Relaxed structures: amorphous Si53H35N7C5 at 2.178 g/cm³

A learned potential made each cell by melting and quenching, and DFT then relaxed it at 0 K.

A cell of the glass, at a fixed density (C7H47N9Si71), relaxed in r2SCAN+rVV10:
134
Lattice="11.9736 0 0 0 11.9736 0 0 0 11.9736" pbc="T T T"
Si 5.825 0.116 0.015
Si 0.026 2.699 0
Si 4.86 5.358 0.304
Si 8.921 5.455 0.307
Si 2.612 10.71 0.279
Si 0.367 4.905 0.394
Si 2.523 7.849 0.395
Si 2.604 1.059 0.47
Si 7.328 2.448 0.532
N 11.26 9.79 0.491
N 7.339 0.711 0.57
Si 6.906 9.311 0.59
N 8.437 10.129 0.603
H 11.613 8.904 0.887
H 4.81 0.562 1.002
N 10.145 0.234 1.215
H 9.136 2.5 1.191
Si 6.909 5.595 1.408
Si 8.493 11.692 1.376
Si 10.464 1.926 1.508
Si 1.492 6.338 1.696
H 0.667 11.571 1.738
Si 11.283 11.068 1.765
Si 10.517 5.015 1.875
H 4.526 2.415 2.128
N 6.355 8.842 2.132
Si 3.398 5.209 2.201
Si 2.941 9.391 2.158
H 9.63 9.061 2.367
Si 7.251 3.634 2.555
Si 2.455 1.273 2.784
N 0.511 7.265 2.816
Si 7.111 7.397 2.802
H 5.348 11.179 2.779
Si 5.14 9.723 3.021
H 10.972 10.511 3.089
C 8.182 11.787 3.192
H 1.158 0.729 3.278
Si 5.389 2.63 3.329
H 3.52 0.463 3.422
H 8.111 0.883 3.439
Si 10.617 3.22 3.379
Si 9.229 8.143 3.447
Si 2.485 3.457 3.459
Si 10.982 6.62 3.481
H 7.264 11.326 3.549
Si 1.388 8.517 3.666
H 5.742 1.272 3.789
H 9.025 11.39 3.76
H 0.331 9.393 4.222
Si 4.066 6.004 4.274
Si 8.633 3.742 4.443
Si 0.532 3.674 4.612
Si 6.072 6.893 4.79
Si 4.222 3.832 4.935
H 1.949 11.538 4.868
Si 5.976 9.149 5.156
Si 8.306 9.218 5.299
Si 2.592 7.444 5.353
H 3.481 10.755 5.361
H 5.773 11.863 5.377
Si 11.549 5.583 5.49
H 1.929 9.898 5.554
C 2.42 10.863 5.578
H 11.705 11.057 5.632
Si 7.711 5.52 5.725
H 8.905 10.485 5.759
H 7.433 0.027 6.023
H 0.39 0.847 6.047
H 6.342 1.428 6.024
H 3.534 8.387 6.016
C 6.399 0.348 6.142
H 3.842 0.773 6.184
H 10.835 9.637 6.16
Si 0.995 2.165 6.327
H 5.32 9.658 6.383
Si 8.85 2.59 6.508
C 11.391 10.508 6.523
H 2.291 11.247 6.586
Si 8.682 7.419 6.737
Si 0.907 6.954 6.902
H 9.797 11.931 6.911
Si 10.226 4.457 7.047
H 0.315 10.133 7.022
H 6.029 0.075 7.127
Si 3.167 1.718 7.096
Si 4.716 3.444 7.135
Si 7.022 3.867 7.289
C 10.566 11.37 7.449
Si 10.79 7.614 7.77
H 7.201 10.314 7.787
H 4.535 10.721 7.85
H 11.187 0.154 7.938
N 7.533 7.343 8.015
Si 0.046 3.343 8.056
H 10.08 10.783 8.233
Si 1.509 5.127 8.266
H 8.264 0.266 8.36
Si 3.806 5.104 8.426
Si 2.225 8.738 8.431
H 10.786 8.849 8.622
Si 6.236 8.286 8.674
Si 4.101 7.386 8.759
C 6.95 9.998 8.804
Si 3.59 10.595 8.994
H 6.859 1.038 9.125
Si 2.625 0.782 9.171
C 7.925 0.826 9.224
H 8.47 1.764 9.263
Si 10.446 5.808 9.253
H 7.895 9.892 9.348
H 6.354 10.773 9.27
Si 7.055 4.393 9.552
Si 7.456 6.695 9.667
Si 10.977 2.466 9.922
H 8.117 0.261 10.136
Si 0.473 0.553 10.306
Si 0.552 5.95 10.299
Si 9.181 4.01 10.397
Si 1.236 8.2 10.429
H 9.916 10.372 10.38
Si 2.919 4.694 10.579
H 5.445 0.622 10.656
Si 3.499 2.38 10.716
Si 9.374 7.23 10.866
Si 4.39 9.756 11.042
Si 5.586 3.393 11.125
Si 4.336 7.354 11.086
Si 0.563 10.264 11.127
H 8.384 2.729 11.401
Si 9.676 9.503 11.559
N 0.997 1.292 11.817
H 7.091 8.09 11.778
N 5.814 10.393 11.833

A cell of the glass, at a fixed density (C6H46N10Si70), relaxed in r2SCAN+rVV10:
132
Lattice="11.9254 0 0 0 11.9254 0 0 0 11.9254" pbc="T T T"
Si 4.845 5.382 0.018
Si 3.363 2.201 0.132
Si 10.3 4.009 0.119
Si 8.833 6.849 0.282
N 6.185 11.776 0.544
Si 9.07 10.386 0.557
Si 6.569 7.724 0.741
N 5.037 6.938 0.812
Si 10.633 1.869 0.857
Si 3.624 7.944 1.054
N 4.275 9.541 1.094
Si 4.717 0.704 1.29
Si 1.285 11.614 1.324
Si 3.599 4.1 1.511
Si 11.094 10.648 1.605
Si 7.306 3.691 1.78
Si 9.138 5.114 1.763
Si 7.585 11.663 1.794
Si 11.685 8.436 1.861
Si 3.425 10.805 1.928
Si 1.344 4.469 1.951
Si 8.688 8.531 1.988
Si 8.627 1.85 2.29
N 6.953 8.257 2.334
Si 11.895 2.73 2.74
Si 1.811 7.922 2.745
Si 5.412 3.916 3.11
Si 5.195 1.642 3.295
Si 1.089 0.853 3.364
Si 10.431 5.772 3.595
Si 0.865 5.964 3.594
Si 10.266 8.1 3.717
Si 9.954 10.549 3.698
H 7.672 6.148 3.849
Si 6.841 7.377 3.815
N 9.039 2.198 3.981
H 5.425 6.867 3.954
Si 7.627 10.869 3.992
H 3.32 6.632 4.071
Si 3.619 10.75 4.248
Si 3.2 1.113 4.26
Si 1.645 9.582 4.398
Si 10.468 3.011 4.589
Si 11.885 11.2 4.742
N 10.037 4.674 4.898
H 1.401 5.483 4.898
Si 6.396 0.588 5.008
Si 7.846 2.295 5.269
Si 6.186 4.02 5.327
Si 3.785 7.203 5.349
Si 7.182 9.048 5.399
H 3.256 1.972 5.456
Si 4.783 9.307 5.68
H 1.309 1.649 5.76
H 6.534 5.367 5.842
Si 11.092 8.004 6.041
H 1.476 3.851 6.124
N 10.814 2.289 6.158
H 4.273 6.08 6.187
H 8.439 6.362 6.172
H 2.302 7.287 6.168
H 5.168 3.447 6.254
Si 9.551 5.399 6.387
Si 1.46 8.692 6.491
N 11.683 11.561 6.457
H 2.699 0.566 6.681
Si 0.225 1.307 6.672
H 3.036 3.334 6.769
H 11.914 5.781 6.802
Si 9.13 9.198 6.864
Si 9.348 1.684 6.962
C 2.124 3.885 7.003
C 11.007 6.373 6.966
Si 5.833 0.144 7.237
H 2.411 4.926 7.163
H 9.051 4.371 7.332
H 5.182 7.657 7.34
Si 10.111 11.321 7.309
Si 3.331 9.672 7.542
H 6.413 10.716 7.52
Si 3.563 0.034 7.732
H 6.641 6.733 7.716
H 10.953 6.625 8.03
H 10.962 3.96 8.115
C 5.803 7.285 8.143
N 0.728 1.586 8.291
H 6.471 4.487 8.335
H 3.127 6.743 8.316
Si 1.291 3.227 8.528
H 1.362 6.568 8.494
H 6.152 8.135 8.729
H 3.782 8.905 8.718
H 4.266 3.791 8.838
H 5.208 6.624 8.769
H 3.345 0.859 8.94
C 11.658 4.108 8.94
Si 6.61 1.463 8.956
C 2.32 6.529 9.012
Si 9.034 8.287 9.047
H 0.298 8.588 8.985
Si 8.841 2.192 9.15
Si 5.689 3.55 9.198
H 11.703 5.159 9.206
H 1.677 11.229 9.299
H 2.476 5.538 9.43
H 4.973 10.785 9.545
Si 0.745 0.435 9.61
H 2.239 3.235 9.661
Si 10.657 11.191 9.653
H 11.266 3.548 9.792
H 2.33 7.261 9.818
Si 11.108 8.867 9.946
H 7.331 10.803 9.897
Si 8.234 6.322 9.995
H 6.761 6.422 10.062
Si 8.675 4.123 10.393
H 3.475 10.248 10.352
C 4.379 10.848 10.459
Si 7.895 9.617 10.619
H 4.074 11.885 10.599
H 4.083 5.593 10.684
H 4.035 2.494 10.759
H 1.255 4.975 10.843
Si 9.398 0.759 10.995
Si 7.006 1.127 11.238
Si 6.577 3.754 11.472
N 6.492 9.012 11.495
Si 1.132 1.421 11.721
Si 11.153 7.388 11.81
H 2.765 7.713 11.78
Si 0.301 5.275 11.922
Si 5.357 10.231 11.863

A cell of the glass, at a fixed density (C7H47N9Si71), relaxed in r2SCAN+rVV10:
134
Lattice="11.9736 0 0 0 11.9736 0 0 0 11.9736" pbc="T T T"
H 4.754 3.759 0.044
Si 2.543 7.889 0.025
H 0.418 3.588 0.112
H 10.282 5.095 0.146
H 7.677 1.728 0.171
N 7.338 4.27 0.38
C 0.967 4.48 0.413
H 2.024 4.238 0.514
N 7.889 7.122 0.452
Si 5.866 11.028 0.476
N 10.541 11.738 0.667
Si 0.454 8.841 0.798
H 2.571 10.342 0.834
Si 0.271 11.27 0.799
H 2.294 1.273 0.869
C 3.327 1.634 0.851
H 0.569 4.843 1.357
H 3.331 2.542 1.462
H 3.83 5.205 1.482
H 10.734 2.516 1.709
Si 3.429 6.613 1.737
H 5.904 8.696 1.687
Si 7.935 10.137 1.683
Si 4.412 0.36 1.764
Si 6.941 4.083 2.062
Si 8.228 6.709 2.106
H 9.462 5.901 2.18
H 11.41 6.332 2.209
Si 9.667 11.642 2.188
Si 2.803 10.701 2.274
H 10.536 4.156 2.375
C 10.881 3.144 2.59
H 8.088 3.285 2.55
N 6.949 5.671 2.623
Si 5.015 8.008 2.644
N 5.518 3.324 2.738
Si 11.853 7.657 2.721
Si 1.091 0.192 2.839
H 2.114 4.545 2.775
H 11.938 3.157 2.851
Si 5.792 1.62 3.12
Si 8.042 0.951 3.213
H 2.171 2.856 3.246
H 10.312 2.742 3.429
C 2.512 3.86 3.514
Si 1.991 7.263 3.485
Si 8.267 8.606 3.472
Si 3.366 9.093 3.777
Si 4.332 3.913 3.901
Si 6.052 6.417 3.864
H 5.831 10.396 3.86
Si 3.087 0.696 4.146
Si 11.24 11.671 4.12
H 8.131 4.912 4.384
Si 10.396 8.358 4.384
Si 6.948 11.216 4.432
H 2.04 4.087 4.48
N 4.837 5.425 4.548
H 11.786 4.236 4.932
H 1.886 6.431 4.885
H 4.371 3.03 5.09
Si 8.208 1.891 5.316
Si 7.132 7.76 5.333
Si 5.957 1.176 5.372
Si 3.171 10.666 5.507
Si 8.091 4.141 5.634
Si 11.743 1.316 5.929
Si 11.2 10.035 5.953
Si 10.593 6.72 6.085
Si 2.044 0.902 6.156
Si 0.966 6.962 6.231
H 8.2 7.154 6.187
Si 11.681 3.626 6.294
Si 4.709 5.749 6.26
Si 1.429 9.275 6.494
H 3.39 5.197 6.648
Si 5.209 8.021 6.627
Si 7.28 10.749 6.639
Si 4.979 10.329 6.921
Si 9.773 4.727 7.051
Si 6.415 4.451 7.24
Si 8.508 0.659 7.273
Si 5.528 2.29 7.415
Si 10.692 11.887 7.4
Si 1.133 5.046 7.545
Si 10.364 8.47 7.553
Si 3.448 1.451 7.944
Si 8.292 9.257 8.121
H 7.208 6.409 8.212
Si 6.595 7.748 8.428
H 0.124 5.606 8.504
Si 1.796 8.81 8.791
Si 4.452 11.477 8.829
H 4.082 4.321 8.852
Si 8.183 4.498 8.937
Si 7.205 1.607 8.981
H 0.248 2.127 8.98
H 2.625 2.153 8.958
H 10.494 2.555 9.105
Si 2.723 4.824 9.175
Si 11.558 8.921 9.417
Si 11.438 11.242 9.478
C 11.472 2.642 9.58
H 11.743 3.69 9.679
N 7.897 2.994 9.808
Si 2.909 7.049 9.787
H 11.043 5.4 9.854
Si 2.935 10.376 10.085
N 8.494 5.614 10.245
Si 5.153 7.546 10.218
Si 8.104 10.194 10.23
Si 6.357 11.745 10.224
H 2.136 4.019 10.255
H 5.229 3.182 10.394
H 11.426 2.196 10.572
H 9.26 1.059 10.734
H 1.546 1.285 10.689
H 3.88 1.106 10.808
Si 1.278 11.817 10.759
H 2.887 2.531 10.949
Si 10.122 5.897 10.886
H 5.081 5.308 11.015
N 5.704 6.106 11.043
Si 9.805 11.69 11.029
C 3.718 2.003 11.414
C 4.932 2.874 11.4
Si 10.723 8.11 11.365
Si 8.191 2.982 11.536
Si 7.305 5.783 11.514
H 0.854 5.256 11.627
Si 4.401 9.319 11.56
H 9.638 3.07 11.793
H 5.767 2.34 11.855
Si 8.529 8.684 11.939

A cell of the glass, at a fixed density (C7H47N9Si71), relaxed in r2SCAN+rVV10:
134
Lattice="11.9736 0 0 0 11.9736 0 0 0 11.9736" pbc="T T T"
Si 10.39 2.298 0.098
Si 0.828 11.016 0.102
Si 5.27 7.86 0.421
Si 2.882 7.621 0.613
Si 9.796 8.236 0.648
H 9.42 1.373 0.681
Si 8.433 6.353 0.731
Si 5.236 4.577 0.826
Si 11.885 4.76 0.793
Si 2.5 2.118 0.935
H 7.841 0.356 1.004
N 10.456 3.773 0.99
Si 6.17 9.916 1.088
H 7.936 3.469 1.269
H 6.762 1.728 1.358
H 5.347 3.234 1.449
Si 3.249 5.528 1.472
Si 11.412 6.949 1.734
C 7.341 0.915 1.79
Si 9.011 4.378 1.753
Si 6.39 6.331 1.817
Si 8.403 9.547 1.863
Si 1.694 3.976 2.093
H 3.348 9.805 2.134
H 10.022 0.296 2.186
Si 1.281 8.319 2.234
H 6.677 0.262 2.35
Si 0.487 10.558 2.417
Si 3.529 0.831 2.52
H 8.081 1.335 2.473
Si 4.498 10.639 2.606
Si 10.064 10.927 2.781
H 10.948 2.017 2.925
H 6.312 2.023 3.531
Si 3.776 6.356 3.518
Si 5.54 7.875 3.629
Si 7.834 8.256 3.698
Si 1.659 0.18 3.779
Si 4.88 2.235 3.776
Si 10.453 6.464 3.85
C 10.75 1.955 3.999
Si 8.968 4.691 4.067
H 10.094 1.115 4.207
Si 6.83 5.433 4.16
H 6.945 11.363 4.238
H 10.212 2.864 4.28
Si 1.859 7.36 4.271
Si 1.496 3.837 4.408
Si 4.745 4.461 4.392
H 10.277 7.82 4.451
N 9.541 10.92 4.457
Si 7.899 10.307 4.67
H 7.922 1.085 4.816
Si 0.413 1.867 4.84
Si 4.389 10.142 4.919
Si 0.351 5.746 5.001
H 11.933 11.221 5.44
H 7.218 2.511 5.559
C 7.918 1.688 5.723
Si 6.197 6.988 5.691
H 10.878 9.096 5.699
H 5.611 10.197 5.739
Si 10.646 10.558 5.726
Si 2.973 11.804 5.665
H 8.904 2.132 5.827
Si 2.89 8.621 5.849
Si 4.174 1.77 5.93
Si 3.235 3.865 6.002
H 10.346 3.551 6.184
H 9.43 6.363 6.401
N 7.689 10.035 6.376
N 0.285 1.781 6.598
H 8.046 4.358 6.801
H 6.485 0.605 6.897
Si 4.245 7.095 6.947
Si 7.473 8.426 6.947
C 7.539 0.901 6.959
H 5.145 1.705 7.042
N 2.057 11.498 7.104
H 6.411 3.787 7.24
N 9.999 11.109 7.242
Si 10.939 2.731 7.272
Si 0.59 5.982 7.28
Si 8.297 11.272 7.408
Si 1.88 9.847 7.538
C 7.328 4.247 7.616
Si 9.452 7.292 7.583
Si 2.796 5.419 7.683
Si 1.261 0.917 7.763
H 7.595 1.54 7.849
H 9.899 1.861 7.866
N 0.21 9.595 7.89
H 7.084 5.233 8.021
Si 11.621 7.962 8.054
H 5.199 11.298 8.131
H 2.594 2.955 8.364
H 7.749 3.625 8.409
H 3.562 1.489 8.481
Si 11.09 10.792 8.51
C 2.567 1.905 8.648
Si 5.347 8.287 8.65
Si 11.491 4.419 8.773
C 0.075 0.28 9.005
N 7.679 10.861 8.97
Si 5.97 10.503 9.128
H 5.57 1.555 9.322
H 11.355 1.037 9.387
Si 3.069 8.987 9.377
Si 9.9 5.973 9.484
H 5.536 3.84 9.57
H 2.388 1.864 9.725
H 0.705 11.951 9.844
N 10.243 10.183 9.871
Si 2.696 4.998 9.971
H 2.809 11.865 9.989
Si 11.725 7.35 10.264
Si 8.602 10.323 10.309
Si 5.944 6.862 10.353
Si 4.899 4.787 10.514
Si 2.051 7.166 10.476
H 7.593 4.186 10.634
Si 7.932 5.637 10.628
Si 6.063 1.315 10.701
H 7.545 1.373 10.674
H 9.955 2.52 10.652
Si 0.784 3.815 10.685
H 8.037 9.005 10.726
Si 3 10.747 10.952
Si 11.183 9.412 11.142
Si 5.311 11.165 11.287
H 8.495 11.236 11.473
H 5.562 2.369 11.587
Si 0.577 1.47 11.84
H 3.403 2.552 11.799

A cell of the glass, at a fixed density (C6H46N10Si70), relaxed in r2SCAN+rVV10:
132
Lattice="11.9254 0 0 0 11.9254 0 0 0 11.9254" pbc="T T T"
Si 3.857 9.08 0.016
H 11.099 7.595 0.099
Si 5.348 10.807 0.129
Si 5.505 5.955 0.46
Si 1.584 5.471 0.562
Si 0.562 7.635 0.6
H 7.896 8.417 0.668
Si 0.058 2.874 0.842
H 9.792 6.078 0.924
Si 9.919 0.901 1.011
N 1.283 1.663 1.135
H 9.627 8.341 1.084
H 8.789 9.897 1.073
Si 0.937 11.886 1.073
Si 6.995 2.881 1.229
Si 2.973 2.158 1.346
C 8.682 8.838 1.295
N 11.17 11.697 1.38
Si 4.239 0.193 1.648
N 10.471 2.453 1.561
N 0.718 4.279 1.573
Si 3.548 5.729 1.742
H 8.757 0.421 1.785
Si 9.075 3.345 2.1
Si 9.23 5.63 2.227
Si 3.43 8.87 2.249
Si 6.932 6.206 2.349
H 8.429 8.706 2.347
Si 6.371 10.909 2.255
Si 6.176 1.331 2.708
Si 2.264 10.847 2.69
Si 3.818 3.689 3.013
Si 0.458 7.59 2.954
H 9.549 10.535 2.981
Si 10.892 11.138 3.005
Si 6.142 4.172 3.144
Si 0.548 4.161 3.361
Si 2.695 7.073 3.419
Si 5.21 9.37 3.543
Si 10.976 5.93 3.755
Si 0.492 9.682 3.874
Si 8.053 2.395 3.959
N 10.752 0.604 4.051
Si 6.076 7.334 4.179
Si 7.716 10.933 4.228
Si 4.448 1.773 4.264
H 8.144 9.521 4.304
Si 11.724 2.03 4.47
Si 2.871 0.085 4.567
Si 9.205 0.654 4.84
Si 2.502 4.574 4.85
H 9.094 7.871 4.794
Si 4.143 6.403 5.278
H 10.756 2.766 5.364
Si 6.932 3.765 5.434
Si 4.235 10.331 5.411
Si 7.894 7.538 5.628
H 9.878 9.983 5.688
Si 11.339 9.688 5.903
Si 1.33 1.078 5.961
Si 10.78 5.675 6.05
Si 6.287 11.262 6.056
Si 5.73 1.799 6.223
H 9.254 0.739 6.323
Si 8.44 5.389 6.445
Si 3.625 8.365 6.521
Si 2.389 3.015 6.621
Si 0.943 4.838 6.749
Si 11.488 7.694 7.072
Si 7.272 9.277 7.128
Si 0.089 11.452 7.245
H 3.466 11.439 7.439
Si 5.009 5.726 7.645
H 10.787 0.25 7.675
Si 1.816 7.698 7.824
Si 4.3 2.545 7.929
H 8.242 5.323 7.911
Si 5.484 8.002 7.942
H 0.963 5.345 8.147
H 8.309 9.473 8.175
H 10.211 1.936 8.312
H 10.63 7.957 8.256
H 7.115 3.492 8.394
H 9.95 3.679 8.367
H 8.618 0.111 8.453
H 8.599 2.586 8.599
H 0.085 3.24 8.56
H 7.187 1.148 8.656
N 0.772 10.86 8.716
C 9.656 2.729 8.815
H 7.04 11.339 8.839
H 5.175 10.633 8.869
Si 3.748 11.035 8.858
C 7.702 0.259 9.029
Si 5.844 4.001 8.954
Si 3.189 6.199 9.097
Si 1.908 9.596 9.084
H 10.372 5.515 9.153
H 8.605 7.268 9.33
H 5.354 8.271 9.55
H 9.923 10.407 9.554
Si 3.347 1.29 9.65
N 1.599 1.43 9.699
Si 0.815 2.975 9.804
H 0.061 5.856 9.826
H 7.256 6.258 9.881
Si 0.658 0.031 10.031
C 10.914 5.952 9.992
H 11.028 9.103 9.993
H 11.197 0.466 10.138
H 10.665 7.003 10.068
C 7.961 7.037 10.176
C 10.192 9.705 10.343
Si 2.366 4.517 10.481
H 7.414 7.935 10.467
Si 9.907 2.734 10.649
H 9.346 9.062 10.569
Si 4.522 7.3 10.698
H 6.035 10.975 10.76
Si 7.985 0.357 10.851
H 10.643 5.449 10.917
H 8.561 6.687 11.017
N 11.575 2.955 11.093
H 9.09 3.834 11.232
H 10.482 10.246 11.244
N 9.391 1.22 11.331
Si 3.851 2.871 11.288
Si 5.902 3.887 11.349
H 6.796 1.031 11.449
Si 1.675 9.449 11.362
H 8.122 10.95 11.458
N 1.208 11.146 11.466

A cell of the glass, at a fixed density (C7H47N9Si71), relaxed in r2SCAN+rVV10:
134
Lattice="11.9736 0 0 0 11.9736 0 0 0 11.9736" pbc="T T T"
Si 5.429 7.685 0.145
Si 0.899 1.471 0.307
Si 8.792 6.645 0.467
Si 0.141 10.097 0.55
Si 8.771 1.873 0.63
H 10.16 2.391 0.649
Si 5.976 2.889 0.623
N 7.663 3.217 0.64
H 5.333 4.215 0.581
Si 0.36 3.522 0.988
Si 2.545 4.274 1.032
Si 11.038 6.449 1.095
Si 2.356 10.217 1.218
Si 2.821 0.521 1.364
Si 2.215 6.553 1.396
Si 10.013 10.371 1.593
Si 6.669 10.908 1.687
N 5.277 2.173 2.012
H 9.378 4.343 2.033
Si 4.423 6.891 2.064
Si 0.434 8.086 2.233
Si 8.585 0.127 2.333
Si 5.078 0.428 2.322
Si 3.575 2.63 2.312
H 11.7 3.694 2.301
H 11.163 5.657 2.361
Si 8.111 7.641 2.474
H 5.03 5.615 2.552
H 11.335 1.353 2.765
H 9.387 2.83 2.972
C 9.183 3.9 3.002
H 7.912 6.363 3.198
Si 10.156 8.642 3.151
H 8.14 4.057 3.269
Si 6.469 9.233 3.259
H 0.975 1.578 3.439
Si 2.182 9.419 3.352
C 11.886 1.593 3.681
H 9.842 4.361 3.725
Si 4.307 8.471 3.744
H 1.995 6.531 3.886
H 11.617 2.607 3.98
H 1.845 4.793 4.143
H 3.448 5.527 4.067
H 10.559 6.48 4.283
C 2.429 5.68 4.416
H 6.964 5.671 4.364
H 6.063 4.152 4.519
Si 4.77 0.455 4.621
Si 3.421 2.343 4.648
Si 9.134 11.777 4.702
Si 11.409 0.379 5.019
C 6.231 5.136 4.958
H 5.311 5.715 4.958
H 8.588 2.315 5.076
H 8.989 6.252 5.099
H 4.423 7.838 5.089
Si 1.204 10.679 5.062
H 6.102 0.865 5.162
H 2.061 2.292 5.236
C 10.069 6.185 5.21
H 0.168 7.744 5.238
Si 9.466 9.513 5.205
H 4.171 3.447 5.264
H 4.365 11.161 5.264
H 10.317 5.154 5.429
Si 7.239 8.916 5.433
H 10.094 3.134 5.541
H 8.528 3.978 5.659
H 7.009 7.473 5.717
C 9.034 3.026 5.768
H 0.125 5.098 5.798
H 2.246 11.431 5.831
H 6.593 5.042 5.981
H 10.402 6.814 6.031
Si 2.283 5.95 6.23
Si 0.899 8.627 6.164
H 6.456 2.959 6.289
N 0.763 5.23 6.571
H 4.452 4.87 6.732
N 2.285 7.661 6.706
Si 7.943 0.098 6.76
H 8.943 2.673 6.794
Si 11.561 1.126 7.25
C 3.478 4.938 7.207
H 9.618 4.914 7.177
Si 6.62 10.205 7.238
Si 6.498 1.894 7.301
H 3.053 3.93 7.263
H 5.34 6.731 7.294
Si 10.276 9.377 7.428
N 11.971 9.001 7.597
H 3.473 9.976 7.602
Si 4.246 1.295 7.963
Si 1.834 1.206 8.078
H 5.725 4.557 8.099
Si 4.622 10.948 8.131
Si 9.847 11.635 8.111
Si 0.163 5.071 8.154
H 3.637 5.272 8.233
Si 2.966 8.277 8.175
Si 8.91 5.453 8.339
H 11.238 6.227 8.467
Si 8.91 7.769 8.546
Si 5.123 7.343 8.633
Si 11.194 2.982 8.748
N 7.172 2.581 8.779
Si 6.966 4.312 8.848
Si 0.969 9.267 9.02
Si 6.906 8.803 9.066
H 6.712 0.204 9.458
Si 1.543 11.482 9.628
Si 1.006 2.221 10.036
Si 1.568 5.325 9.967
Si 7.063 1.491 10.126
Si 9.81 4.253 10.128
Si 4.225 2.138 10.22
Si 4.726 10.587 10.444
Si 9.504 11.825 10.41
N 6.701 4.932 10.457
Si 5.24 5.914 10.559
Si 9.707 7.904 10.692
Si 3.443 4.293 10.813
Si 11.944 8.438 10.932
N 8.487 1.143 11.037
Si 11.721 11.972 11.027
Si 3.271 0.265 11.091
N 5.759 2.012 11.114
Si 1.922 7.281 11.186
Si 11.659 5 11.345
Si 6.642 9.644 11.422
Si 3.52 8.927 11.526
Si 8.941 9.887 11.533
Si 8.013 4.6 11.578
